Relaxed surfaces of SiTi11O24 (C2)

Miller indices refer to the conventional cell with roughly a = 11.9 Å, b = 9.5 Å, c = 7.5 Å, beta = 108.4°. A slab's termination, or an adsorbate's site, needn't be the most stable one. Unless it was free, the lattice is the bulk crystal's, which may come from another functional.

A (11-2) slab (72 O, 3 Si and 33 Ti atoms), relaxed in r2SCAN+U with the first 36 atoms held:
108
Lattice="7.6161 0 0 1.4421 15.1647 0 0 0 24.126" pbc="T T F"
O 1.34 12.52 9.647
O 5.495 2.333 9.682
O 0.634 4.939 9.655
O 3.363 7.435 9.651
O 6.287 9.837 9.723
O 4.083 15.001 9.651
Ti 6.719 0.988 10.399
Ti 1.893 3.577 10.385
Ti 4.671 6.141 10.375
Si 7.4 8.614 10.375
Ti 2.505 11.095 10.371
Ti 5.32 13.619 10.383
O 0.738 2.014 10.538
O 6.262 7.199 10.487
O 1.3 9.612 10.485
O 4.229 12.063 10.525
O 6.986 14.619 10.53
O 3.535 4.526 10.565
O 0.894 7.394 11.025
O 3.129 2.189 11.124
O 5.889 4.772 11.102
O 3.754 9.751 11.09
O 6.587 12.253 11.111
O 1.764 14.812 11.113
Ti 1.96 0.656 11.249
Ti 7.514 5.745 11.24
Ti 2.628 8.23 11.244
Ti 4.778 3.15 11.282
Ti 5.475 10.703 11.267
Ti 8.219 13.279 11.256
O 6.756 9.308 11.943
O 1.141 4.388 11.965
O 3.861 6.864 11.969
O 1.866 11.926 11.984
O 4.628 14.435 11.98
O 6.013 1.778 12.08
O 1.606 3.795 6.147
O 4.422 6.334 6.154
O 2.34 11.429 6.156
O 5.064 13.921 6.15
O 6.61 1.106 6.28
O 7.192 8.857 6.281
O 4.476 3.422 6.726
O 7.224 6.001 6.834
O 2.394 8.547 6.806
O 5.188 11.075 6.786
O 1.536 0.954 6.888
Ti 2.679 2.591 6.94
Ti 3.432 10.219 6.937
Ti 6.218 12.786 6.93
O 7.958 13.738 6.867
Ti 5.467 5.089 6.951
Si 7.59 0.028 7.134
Ti 8.28 7.646 7.097
O 3.996 1.138 7.538
O 2.541 13.947 7.535
Ti 5.744 2.056 7.599
O 6.807 3.648 7.576
Ti 0.828 4.654 7.63
O 1.981 6.206 7.564
Ti 3.631 7.195 7.617
O 4.745 8.766 7.611
O 7.517 11.336 7.566
Ti 1.528 12.262 7.634
Ti 4.322 14.807 7.644
Ti 6.385 9.733 7.682
O 7 0.666 8.544
O 2.131 3.299 8.486
O 4.843 5.765 8.487
O 2.828 10.906 8.475
O 5.558 13.388 8.476
O 7.697 8.297 8.657
O 1.717 0.948 13.129
O 7.285 6 13.148
O 5.222 10.963 13.128
O 7.959 13.535 13.136
O 4.629 3.324 13.181
O 2.4 8.476 13.152
Si 5.773 2.039 13.905
O 4.611 0.643 13.988
O 7.285 3.044 13.984
Ti 0.885 4.549 13.998
O 2.601 5.485 14.03
Ti 3.67 7.048 14.019
Ti 6.5 9.594 13.984
Ti 1.651 12.197 14.017
O 3.306 13.148 14.038
Ti 4.435 14.76 13.997
O 5.349 8.046 14.07
O 8.144 10.615 14.08
O 6.861 0.829 14.684
Ti 1.052 1.604 14.656
Ti 3.949 4.013 14.741
Ti 6.662 6.625 14.705
Ti 1.834 9.167 14.698
Ti 4.619 11.697 14.667
Ti 7.361 14.274 14.652
O 5.642 13.414 14.844
O 2.105 3.21 14.864
O 4.922 5.707 14.904
O 7.699 8.29 14.9
O 2.883 10.835 14.883
O 5.075 2.778 15.377
O 2.106 0.384 15.464
O 7.768 5.42 15.479
O 2.909 7.932 15.481
O 5.717 10.513 15.456
O 8.497 13.132 15.467

A (11-2) slab (72 O, 3 Si and 33 Ti atoms), relaxed in r2SCAN+U with the first 36 atoms held:
108
Lattice="7.6161 0 0 1.4421 15.1647 0 0 0 24.126" pbc="T T F"
O 7.768 5.42 6.148
O 2.909 7.932 6.146
O 2.106 0.384 6.163
O 5.717 10.513 6.171
O 8.497 13.132 6.16
O 5.075 2.778 6.25
O 4.922 5.707 6.723
O 7.699 8.29 6.727
O 2.883 10.835 6.744
O 2.105 3.21 6.763
O 5.642 13.414 6.784
O 6.861 0.829 6.943
Ti 3.949 4.013 6.886
Ti 6.662 6.625 6.922
Ti 1.834 9.167 6.929
Ti 1.052 1.604 6.971
Ti 4.619 11.697 6.96
Ti 7.361 14.274 6.975
O 8.144 10.615 7.547
O 4.611 0.643 7.639
O 7.285 3.044 7.643
Ti 0.885 4.549 7.629
O 2.601 5.485 7.597
Ti 3.67 7.048 7.608
O 5.349 8.046 7.557
Ti 6.5 9.594 7.643
Ti 1.651 12.197 7.61
O 3.306 13.148 7.589
Ti 4.435 14.76 7.63
Si 5.773 2.039 7.722
O 4.629 3.324 8.446
O 1.717 0.948 8.498
O 7.285 6 8.479
O 2.4 8.476 8.475
O 5.222 10.963 8.499
O 7.959 13.535 8.491
O 6.036 1.756 9.484
O 1.146 4.387 9.621
O 3.878 6.871 9.611
O 1.862 11.912 9.589
O 4.626 14.427 9.598
O 6.757 9.302 9.652
Ti 2.012 0.605 10.448
Ti 4.796 3.136 10.416
Ti 2.677 8.172 10.444
Ti 5.516 10.652 10.424
Ti 8.271 13.23 10.439
O 3.164 2.155 10.511
O 5.929 4.745 10.528
Ti 7.562 5.683 10.451
O 0.921 7.354 10.539
O 3.791 9.699 10.543
O 6.62 12.207 10.523
O 1.808 14.768 10.484
O 0.763 1.997 11.044
O 3.554 4.512 11.018
O 7.007 14.595 11.029
Ti 6.71 0.994 11.091
Ti 1.882 3.572 11.135
Ti 4.674 6.155 11.144
O 6.285 7.178 11.099
Si 7.417 8.596 11.137
O 1.323 9.577 11.081
Ti 2.507 11.085 11.122
O 4.239 12.041 11.072
Ti 5.33 13.608 11.112
O 5.552 2.285 11.94
O 6.346 9.774 11.926
O 0.703 4.882 11.999
O 3.405 7.359 11.998
O 1.387 12.43 11.988
O 4.172 14.943 11.987
O 7.779 8.215 12.905
O 7.064 0.591 13.007
O 2.213 3.218 13.075
O 4.93 5.694 13.077
O 2.883 10.798 13.077
O 5.65 13.307 13.071
Ti 6.495 9.612 13.948
Ti 5.866 1.927 14.027
O 6.926 3.524 14.041
Ti 0.954 4.529 14.036
Ti 3.747 7.063 14.05
O 4.856 8.636 14.015
Ti 1.648 12.137 14.01
O 2.648 13.832 14.039
Ti 4.435 14.676 13.998
O 4.116 1.013 14.086
O 2.096 6.081 14.072
O 7.636 11.209 14.072
Ti 0.766 7.535 14.444
Si 1.517 15.084 14.391
O 1.638 0.847 14.646
Ti 2.798 2.468 14.581
Ti 5.583 4.969 14.574
Ti 3.533 10.096 14.581
Ti 6.329 12.668 14.583
O 7.323 5.893 14.734
O 5.281 10.97 14.739
O 8.055 13.633 14.671
O 4.578 3.316 14.812
O 2.489 8.44 14.764
O 6.742 0.973 15.311
O 7.31 8.719 15.32
O 2.482 11.313 15.437
O 5.178 13.775 15.439
O 1.741 3.65 15.459
O 4.548 6.188 15.455

A (11-2) slab with H2O added as an adsorbate (2 H, 73 O, 3 Si and 33 Ti atoms), relaxed in r2SCAN+U with the first 36 atoms held:
111
Lattice="7.6161 0 0 1.4421 15.1647 0 0 0 24.126" pbc="T T F"
O 7.768 5.42 6.148
O 2.909 7.932 6.146
O 2.106 0.384 6.163
O 5.717 10.513 6.171
O 8.497 13.132 6.16
O 5.075 2.778 6.25
O 4.922 5.707 6.723
O 7.699 8.29 6.727
O 2.883 10.835 6.744
O 2.105 3.21 6.763
O 5.642 13.414 6.784
O 6.861 0.829 6.943
Ti 3.949 4.013 6.886
Ti 6.662 6.625 6.922
Ti 1.834 9.167 6.929
Ti 1.052 1.604 6.971
Ti 4.619 11.697 6.96
Ti 7.361 14.274 6.975
O 8.144 10.615 7.547
O 4.611 0.643 7.639
O 7.285 3.044 7.643
Ti 0.885 4.549 7.629
O 2.601 5.485 7.597
Ti 3.67 7.048 7.608
O 5.349 8.046 7.557
Ti 6.5 9.594 7.643
Ti 1.651 12.197 7.61
O 3.306 13.148 7.589
Ti 4.435 14.76 7.63
Si 5.773 2.039 7.722
O 4.629 3.324 8.446
O 1.717 0.948 8.498
O 7.285 6 8.479
O 2.4 8.476 8.475
O 5.222 10.963 8.499
O 7.959 13.535 8.491
O 6.034 1.754 9.486
O 1.143 4.388 9.622
O 3.871 6.871 9.611
O 6.76 9.305 9.642
O 1.863 11.91 9.581
O 4.637 14.424 9.621
Ti 2.03 0.59 10.445
Ti 4.793 3.133 10.418
Ti 2.671 8.174 10.442
Ti 5.514 10.668 10.416
Ti 8.265 13.245 10.427
O 3.161 2.155 10.515
O 5.924 4.745 10.529
Ti 7.557 5.683 10.451
O 0.917 7.358 10.536
O 3.784 9.705 10.531
O 6.629 12.206 10.545
O 1.808 14.777 10.477
O 0.764 2 11.044
O 3.551 4.512 11.019
Ti 6.722 1.005 11.097
Ti 1.875 3.57 11.137
Ti 4.667 6.152 11.142
O 6.279 7.175 11.088
Si 7.407 8.594 11.125
O 1.315 9.582 11.088
Ti 2.511 11.082 11.105
O 4.247 12.043 11.077
O 7.013 14.594 11.052
Ti 5.339 13.609 11.182
O 5.551 2.292 11.944
O 6.32 9.758 11.906
O 0.696 4.889 11.999
O 3.396 7.364 11.994
O 1.418 12.459 11.966
O 4.172 14.951 12.003
O 7.754 8.216 12.905
O 7.069 0.609 13.012
O 2.198 3.232 13.079
O 4.914 5.71 13.079
O 2.886 10.82 13.072
O 5.634 13.307 13.146
Ti 6.455 9.654 13.909
O 7.582 11.246 13.923
Ti 1.597 12.165 13.937
Ti 5.855 1.939 14.031
O 6.912 3.549 14.05
Ti 0.94 4.55 14.04
Ti 3.725 7.087 14.042
O 4.815 8.668 14
O 2.646 13.843 14.04
Ti 4.447 14.664 14.013
O 4.109 1.025 14.096
O 2.064 6.118 14.071
Si 1.531 15.111 14.395
Ti 0.731 7.566 14.452
Ti 2.783 2.477 14.583
Ti 5.562 4.986 14.577
Ti 3.49 10.124 14.59
O 1.629 0.862 14.658
O 7.302 5.922 14.749
Ti 6.335 12.673 14.747
O 8.057 13.65 14.674
O 4.565 3.332 14.815
O 2.462 8.464 14.776
O 5.248 10.97 14.789
O 6.736 0.987 15.314
O 7.297 8.808 15.314
O 2.357 11.313 15.427
O 1.733 3.673 15.459
O 4.524 6.214 15.452
O 5.155 13.812 15.5
O 7.186 11.806 16.633
H 8.157 11.8 16.603
H 6.954 10.867 16.672

A (11-2) slab with H2O added as an adsorbate (2 H, 73 O, 3 Si and 33 Ti atoms), relaxed in r2SCAN+U with the first 36 atoms held:
111
Lattice="7.6161 0 0 1.4421 15.1647 0 0 0 24.126" pbc="T T F"
O 7.768 5.42 6.148
O 2.909 7.932 6.146
O 2.106 0.384 6.163
O 5.717 10.513 6.171
O 8.497 13.132 6.16
O 5.075 2.778 6.25
O 4.922 5.707 6.723
O 7.699 8.29 6.727
O 2.883 10.835 6.744
O 2.105 3.21 6.763
O 5.642 13.414 6.784
O 6.861 0.829 6.943
Ti 3.949 4.013 6.886
Ti 6.662 6.625 6.922
Ti 1.834 9.167 6.929
Ti 1.052 1.604 6.971
Ti 4.619 11.697 6.96
Ti 7.361 14.274 6.975
O 8.144 10.615 7.547
O 4.611 0.643 7.639
O 7.285 3.044 7.643
Ti 0.885 4.549 7.629
O 2.601 5.485 7.597
Ti 3.67 7.048 7.608
O 5.349 8.046 7.557
Ti 6.5 9.594 7.643
Ti 1.651 12.197 7.61
O 3.306 13.148 7.589
Ti 4.435 14.76 7.63
Si 5.773 2.039 7.722
O 4.629 3.324 8.446
O 1.717 0.948 8.498
O 7.285 6 8.479
O 2.4 8.476 8.475
O 5.222 10.963 8.499
O 7.959 13.535 8.491
O 6.039 1.754 9.487
O 3.875 6.865 9.611
O 6.757 9.305 9.649
O 1.86 11.913 9.585
O 4.62 14.428 9.59
O 1.15 4.376 9.65
Ti 2.02 0.632 10.441
Ti 4.757 3.192 10.385
Ti 7.611 5.639 10.434
Ti 2.675 8.152 10.444
Ti 5.506 10.64 10.424
Ti 8.255 13.213 10.437
O 3.168 2.154 10.532
O 5.926 4.753 10.514
O 0.923 7.34 10.54
O 3.789 9.694 10.541
O 6.609 12.21 10.508
O 1.795 14.776 10.494
O 3.556 4.514 11.05
O 7 14.596 11.028
Ti 6.722 0.972 11.057
O 0.76 1.983 11.085
O 6.274 7.207 11.095
Si 7.416 8.591 11.136
O 1.319 9.569 11.071
Ti 2.5 11.071 11.115
O 4.23 12.038 11.067
Ti 5.318 13.6 11.097
Ti 4.716 6.185 11.151
Ti 1.897 3.55 11.317
O 5.547 2.336 11.94
O 6.351 9.786 11.924
O 0.677 4.89 12.029
O 3.404 7.364 12.001
O 1.359 12.407 11.975
O 4.17 14.949 11.967
O 7.775 8.219 12.902
O 6.965 0.618 13.05
O 4.963 5.734 13.076
O 2.868 10.796 13.072
O 5.636 13.315 13.057
O 2.186 3.224 13.159
Ti 5.736 2.058 13.812
Ti 6.498 9.622 13.948
O 2.635 13.814 13.932
O 4.093 1.05 14.03
Ti 1.019 4.476 14.048
Ti 3.742 7.069 14.046
O 4.856 8.657 14.018
Ti 1.643 12.132 13.999
Ti 4.406 14.721 13.95
O 6.934 3.493 14.083
O 2.11 6.077 14.087
O 7.619 11.234 14.08
Ti 0.761 7.524 14.438
Si 1.519 15.059 14.352
O 1.565 0.804 14.636
Ti 5.62 5.022 14.579
Ti 3.531 10.099 14.576
Ti 6.303 12.694 14.576
O 4.585 3.369 14.74
O 7.333 5.904 14.734
O 5.272 10.996 14.738
O 8.059 13.662 14.675
O 2.489 8.446 14.758
Ti 2.855 2.403 15.047
O 7.318 8.729 15.313
O 6.744 0.937 15.409
O 2.479 11.324 15.431
O 5.173 13.84 15.419
O 4.554 6.204 15.458
O 1.676 3.687 15.564
H 7.256 1.498 16.003
O 3.299 1.71 16.658
H 3.728 0.856 16.788

A (11-2) slab with H2O added as an adsorbate (2 H, 73 O, 3 Si and 33 Ti atoms), relaxed in r2SCAN+U with the first 36 atoms held:
111
Lattice="7.6161 0 0 1.4421 15.1647 0 0 0 24.126" pbc="T T F"
O 1.606 3.795 6.146
O 5.064 13.921 6.149
O 4.422 6.334 6.153
O 2.34 11.429 6.155
O 6.61 1.106 6.279
O 7.192 8.857 6.28
O 4.476 3.422 6.725
O 7.224 6.001 6.833
O 2.394 8.547 6.805
O 5.188 11.075 6.785
O 1.536 0.954 6.887
Ti 2.679 2.591 6.939
Ti 5.467 5.089 6.95
Ti 3.432 10.219 6.936
Ti 6.218 12.786 6.929
O 7.958 13.738 6.866
Si 7.59 0.028 7.133
Ti 8.28 7.646 7.096
O 3.996 1.138 7.537
O 2.541 13.947 7.534
Ti 5.744 2.056 7.598
O 6.807 3.648 7.575
Ti 0.828 4.654 7.629
O 1.981 6.206 7.563
Ti 3.631 7.195 7.616
O 4.745 8.766 7.61
O 7.517 11.336 7.565
Ti 1.528 12.262 7.633
Ti 4.322 14.807 7.643
Ti 6.385 9.733 7.681
O 7 0.666 8.543
O 2.131 3.299 8.485
O 4.843 5.765 8.486
O 2.828 10.906 8.474
O 5.558 13.388 8.475
O 7.697 8.297 8.656
O 0.643 4.956 9.61
O 3.349 7.423 9.62
O 1.333 12.509 9.609
O 4.089 15.009 9.601
O 5.486 2.357 9.655
O 6.282 9.838 9.661
Ti 1.843 3.624 10.446
Ti 4.647 6.197 10.443
Si 7.368 8.654 10.442
Ti 6.623 1.093 10.454
O 0.693 2.066 10.535
O 6.239 7.251 10.489
O 1.262 9.638 10.489
Ti 2.435 11.142 10.46
O 4.164 12.114 10.506
Ti 5.27 13.691 10.46
O 6.938 14.662 10.54
O 3.494 4.593 10.59
O 3.725 9.77 11.035
O 6.553 12.278 11.017
Ti 1.933 0.667 11.125
O 3.089 2.215 11.062
O 5.884 4.821 11.074
O 0.876 7.427 11.058
Ti 5.448 10.744 11.082
Ti 8.219 13.315 11.13
O 1.739 14.824 11.098
Ti 7.527 5.742 11.154
Ti 2.637 8.228 11.155
Ti 4.717 3.215 11.273
O 6.693 9.405 11.928
O 1.107 4.455 11.983
O 3.873 6.963 12.01
O 1.759 11.944 12.019
O 4.55 14.484 11.991
O 5.976 1.793 12.11
O 1.619 1.004 13.046
O 5.143 11.08 13.022
O 4.563 3.374 13.126
O 7.274 6.088 13.107
O 2.375 8.551 13.12
O 7.841 13.564 13.065
Si 5.637 2.174 13.865
O 7.187 3.142 13.942
Ti 6.329 9.831 13.882
O 4.475 0.725 13.952
Ti 0.808 4.609 14.013
Ti 3.625 7.078 14.022
Ti 1.518 12.304 14.04
O 3.125 13.269 14.021
Ti 4.302 14.913 14.005
O 2.51 5.641 14.101
O 5.502 8.2 14.139
O 8.051 10.545 14.148
Ti 0.909 1.701 14.536
Ti 7.231 14.385 14.532
O 6.735 0.906 14.596
Ti 6.586 6.643 14.648
Ti 4.505 11.866 14.56
O 1.997 3.256 14.711
O 4.914 5.799 14.733
Ti 1.902 9.276 14.666
O 2.803 10.959 14.843
O 5.506 13.525 14.777
Ti 3.816 4.11 15.03
O 7.934 8.128 15.322
O 1.97 0.515 15.427
O 5.025 2.812 15.351
O 5.579 10.716 15.388
O 8.324 13.218 15.426
O 7.676 5.441 15.483
O 3.004 8.075 15.471
H 0.821 7.536 15.906
O 3.461 4.507 16.762
H 3.959 4.064 17.456

A (11-2) slab with H2O added as an adsorbate (2 H, 73 O, 3 Si and 33 Ti atoms), relaxed in r2SCAN+U with the first 36 atoms held:
111
Lattice="7.6161 0 0 1.4421 15.1647 0 0 0 24.126" pbc="T T F"
O 1.606 3.795 6.146
O 5.064 13.921 6.149
O 4.422 6.334 6.153
O 2.34 11.429 6.155
O 6.61 1.106 6.279
O 7.192 8.857 6.28
O 4.476 3.422 6.725
O 7.224 6.001 6.833
O 2.394 8.547 6.805
O 5.188 11.075 6.785
O 1.536 0.954 6.887
Ti 2.679 2.591 6.939
Ti 5.467 5.089 6.95
Ti 3.432 10.219 6.936
Ti 6.218 12.786 6.929
O 7.958 13.738 6.866
Si 7.59 0.028 7.133
Ti 8.28 7.646 7.096
O 3.996 1.138 7.537
O 2.541 13.947 7.534
Ti 5.744 2.056 7.598
O 6.807 3.648 7.575
Ti 0.828 4.654 7.629
O 1.981 6.206 7.563
Ti 3.631 7.195 7.616
O 4.745 8.766 7.61
O 7.517 11.336 7.565
Ti 1.528 12.262 7.633
Ti 4.322 14.807 7.643
Ti 6.385 9.733 7.681
O 7 0.666 8.543
O 2.131 3.299 8.485
O 4.843 5.765 8.486
O 2.828 10.906 8.474
O 5.558 13.388 8.475
O 7.697 8.297 8.656
O 0.618 4.944 9.602
O 3.352 7.447 9.603
O 1.351 12.524 9.616
O 4.081 14.988 9.614
O 5.497 2.338 9.653
O 6.291 9.839 9.677
Ti 6.637 1.076 10.415
Ti 1.828 3.636 10.441
O 3.464 4.598 10.432
Ti 4.616 6.203 10.432
Si 7.369 8.649 10.444
O 6.229 7.242 10.491
O 1.275 9.637 10.491
Ti 2.472 11.128 10.452
O 4.204 12.094 10.504
Ti 5.294 13.661 10.464
O 0.666 2.056 10.582
O 6.963 14.675 10.573
O 3.082 2.209 11.002
O 5.864 4.811 11.031
O 0.87 7.412 11.047
O 6.583 12.277 11.045
Ti 1.956 0.651 11.142
Ti 7.504 5.741 11.137
O 3.743 9.76 11.052
Ti 5.477 10.716 11.146
Ti 4.672 3.256 11.23
Ti 2.631 8.221 11.151
Ti 8.249 13.289 11.16
O 1.738 14.849 11.171
O 6.721 9.366 11.942
O 1.109 4.466 11.983
O 3.794 6.906 11.99
O 1.837 11.964 12.004
O 4.594 14.469 11.994
O 5.836 1.945 12.215
O 4.103 3.851 12.881
O 1.793 1.012 13.087
O 7.206 6.027 13.091
O 2.354 8.553 13.109
O 5.194 11.026 13.057
O 7.902 13.509 13.111
Si 5.892 1.91 13.925
O 4.663 0.557 14.005
O 7.331 3.005 13.962
Ti 0.792 4.634 14.028
O 5.272 8.151 14.029
Ti 6.433 9.672 13.97
Ti 1.613 12.246 14.043
O 3.267 13.215 14.024
Ti 4.411 14.79 14.026
O 2.428 5.656 14.138
Ti 3.579 7.168 14.051
O 8.084 10.686 14.07
Ti 1.1 1.675 14.581
Ti 3.833 4.175 14.588
Ti 6.565 6.709 14.605
Ti 1.752 9.243 14.632
Ti 4.565 11.735 14.592
Ti 7.312 14.232 14.619
O 6.93 0.774 14.675
O 2.041 3.299 14.842
O 4.846 5.835 14.791
O 7.635 8.342 14.836
O 2.834 10.888 14.839
O 5.598 13.401 14.859
O 5.041 2.832 15.001
O 5.647 10.562 15.424
O 2.147 0.457 15.46
O 7.595 5.455 15.462
O 2.847 8.068 15.487
O 8.482 13.142 15.484
O 3.694 4.243 16.857
H 4.195 3.447 17.073
H 2.793 4.09 17.162

A (11-2) slab with H2O added as an adsorbate (2 H, 73 O, 3 Si and 33 Ti atoms), relaxed in r2SCAN+U with the first 36 atoms held:
111
Lattice="7.6161 0 0 1.4421 15.1647 0 0 0 24.126" pbc="T T F"
O 1.606 3.795 6.146
O 5.064 13.921 6.149
O 4.422 6.334 6.153
O 2.34 11.429 6.155
O 6.61 1.106 6.279
O 7.192 8.857 6.28
O 4.476 3.422 6.725
O 7.224 6.001 6.833
O 2.394 8.547 6.805
O 5.188 11.075 6.785
O 1.536 0.954 6.887
Ti 2.679 2.591 6.939
Ti 5.467 5.089 6.95
Ti 3.432 10.219 6.936
Ti 6.218 12.786 6.929
O 7.958 13.738 6.866
Si 7.59 0.028 7.133
Ti 8.28 7.646 7.096
O 3.996 1.138 7.537
O 2.541 13.947 7.534
Ti 5.744 2.056 7.598
O 6.807 3.648 7.575
Ti 0.828 4.654 7.629
O 1.981 6.206 7.563
Ti 3.631 7.195 7.616
O 4.745 8.766 7.61
O 7.517 11.336 7.565
Ti 1.528 12.262 7.633
Ti 4.322 14.807 7.643
Ti 6.385 9.733 7.681
O 7 0.666 8.543
O 2.131 3.299 8.485
O 4.843 5.765 8.486
O 2.828 10.906 8.474
O 5.558 13.388 8.475
O 7.697 8.297 8.656
O 5.486 2.348 9.621
O 0.632 4.947 9.6
O 3.349 7.428 9.608
O 1.34 12.515 9.608
O 4.083 15.011 9.629
O 6.289 9.837 9.677
Ti 1.829 3.616 10.441
Ti 4.624 6.206 10.446
Ti 6.668 1.031 10.454
O 3.497 4.572 10.544
O 6.233 7.239 10.488
Si 7.367 8.659 10.45
O 1.269 9.641 10.498
Ti 2.459 11.148 10.459
O 4.179 12.114 10.518
Ti 5.256 13.689 10.457
O 6.945 14.655 10.537
O 0.692 2.065 10.559
O 0.871 7.42 11.047
O 3.736 9.767 11.031
O 6.563 12.272 11.034
O 3.096 2.215 11.067
Ti 4.742 3.188 11.117
O 5.875 4.802 11.05
Ti 7.513 5.748 11.128
Ti 2.632 8.233 11.145
Ti 5.466 10.717 11.142
Ti 8.205 13.273 11.142
O 1.735 14.839 11.125
Ti 1.946 0.666 11.21
O 6.699 9.371 11.948
O 1.116 4.479 11.965
O 3.826 6.934 11.992
O 1.796 11.971 12.008
O 4.566 14.496 12.014
O 5.934 1.819 12.072
O 5.161 11.042 13.045
O 1.647 1.035 13.135
O 4.545 3.404 13.081
O 7.217 6.065 13.085
O 2.361 8.562 13.101
O 7.863 13.579 13.066
Si 5.691 2.139 13.83
O 7.211 3.154 13.862
O 4.497 0.757 13.976
Ti 0.794 4.624 13.974
O 2.531 5.586 14.021
Ti 6.398 9.706 13.997
O 3.188 13.267 14.038
Ti 4.304 14.906 14.03
Ti 3.578 7.161 14.055
O 5.265 8.137 14.077
O 8.04 10.716 14.093
Ti 1.54 12.32 14.051
Ti 7.239 14.376 14.535
O 6.766 0.917 14.557
Ti 3.881 4.119 14.613
Ti 6.591 6.716 14.616
Ti 1.747 9.275 14.611
Ti 4.522 11.809 14.551
Ti 0.935 1.719 14.731
O 2.053 3.312 14.801
O 4.852 5.79 14.85
O 7.627 8.367 14.832
O 2.796 10.934 14.813
O 5.543 13.504 14.772
O 5.073 2.908 15.316
O 5.593 10.628 15.41
O 8.372 13.273 15.437
O 2.012 0.494 15.499
O 7.658 5.476 15.451
O 2.8 8.048 15.469
H 6.637 2.672 16.323
O 7.586 2.543 16.556
H 7.899 3.435 16.755

A (11-2) slab with H2O added as an adsorbate (2 H, 73 O, 3 Si and 33 Ti atoms), relaxed in r2SCAN+U with the first 36 atoms held:
111
Lattice="7.6161 0 0 1.4421 15.1647 0 0 0 24.126" pbc="T T F"
O 1.606 3.795 6.146
O 5.064 13.921 6.149
O 4.422 6.334 6.153
O 2.34 11.429 6.155
O 6.61 1.106 6.279
O 7.192 8.857 6.28
O 4.476 3.422 6.725
O 7.224 6.001 6.833
O 2.394 8.547 6.805
O 5.188 11.075 6.785
O 1.536 0.954 6.887
Ti 2.679 2.591 6.939
Ti 5.467 5.089 6.95
Ti 3.432 10.219 6.936
Ti 6.218 12.786 6.929
O 7.958 13.738 6.866
Si 7.59 0.028 7.133
Ti 8.28 7.646 7.096
O 3.996 1.138 7.537
O 2.541 13.947 7.534
Ti 5.744 2.056 7.598
O 6.807 3.648 7.575
Ti 0.828 4.654 7.629
O 1.981 6.206 7.563
Ti 3.631 7.195 7.616
O 4.745 8.766 7.61
O 7.517 11.336 7.565
Ti 1.528 12.262 7.633
Ti 4.322 14.807 7.643
Ti 6.385 9.733 7.681
O 7 0.666 8.543
O 2.131 3.299 8.485
O 4.843 5.765 8.486
O 2.828 10.906 8.474
O 5.558 13.388 8.475
O 7.697 8.297 8.656
O 5.488 2.347 9.62
O 0.642 4.952 9.608
O 3.346 7.429 9.608
O 1.324 12.515 9.63
O 4.092 15.004 9.599
O 6.289 9.841 9.679
Ti 4.625 6.215 10.447
Ti 6.665 1.026 10.452
O 0.706 2.056 10.521
Ti 1.832 3.627 10.451
O 6.23 7.243 10.49
Si 7.364 8.658 10.453
O 1.263 9.641 10.502
Ti 2.437 11.162 10.453
O 4.178 12.104 10.505
Ti 5.278 13.657 10.454
O 3.495 4.578 10.556
O 6.942 14.663 10.564
O 5.877 4.807 11.034
O 3.73 9.765 11.029
Ti 1.955 0.665 11.117
O 3.11 2.214 11.054
Ti 4.753 3.195 11.116
Ti 7.516 5.743 11.14
O 0.867 7.418 11.054
Ti 2.63 8.235 11.147
Ti 5.45 10.703 11.144
O 6.556 12.277 11.068
O 1.737 14.837 11.115
Ti 8.205 13.285 11.218
O 1.091 4.452 11.982
O 3.821 6.935 11.995
O 6.691 9.37 11.951
O 1.793 11.97 12.023
O 4.542 14.473 11.979
O 5.983 1.862 12.069
O 1.665 1.038 13.041
O 5.138 11.029 13.044
O 4.57 3.425 13.082
O 7.197 6.055 13.095
O 2.355 8.562 13.103
O 7.885 13.612 13.143
Si 5.691 2.132 13.832
O 4.516 0.741 13.867
O 7.196 3.158 13.967
Ti 0.782 4.659 14.032
O 2.516 5.579 14.028
Ti 6.394 9.718 14
O 3.184 13.262 14.032
Ti 4.367 14.877 13.961
Ti 3.566 7.164 14.061
O 5.242 8.145 14.087
O 8.031 10.724 14.09
Ti 1.523 12.341 14.059
Ti 0.977 1.7 14.541
Ti 4.496 11.797 14.546
O 6.793 0.927 14.563
Ti 3.866 4.106 14.612
Ti 6.564 6.73 14.617
Ti 1.735 9.28 14.61
Ti 7.253 14.398 14.718
O 2.032 3.301 14.795
O 7.611 8.379 14.823
O 2.788 10.925 14.822
O 5.535 13.499 14.762
O 4.839 5.778 14.851
O 4.959 2.805 15.316
O 2.051 0.521 15.416
O 5.592 10.641 15.412
O 7.666 5.542 15.465
O 2.78 8.044 15.47
O 8.39 13.236 15.506
H 5.029 1.23 16.317
O 5.117 0.279 16.561
H 4.237 0.011 16.852
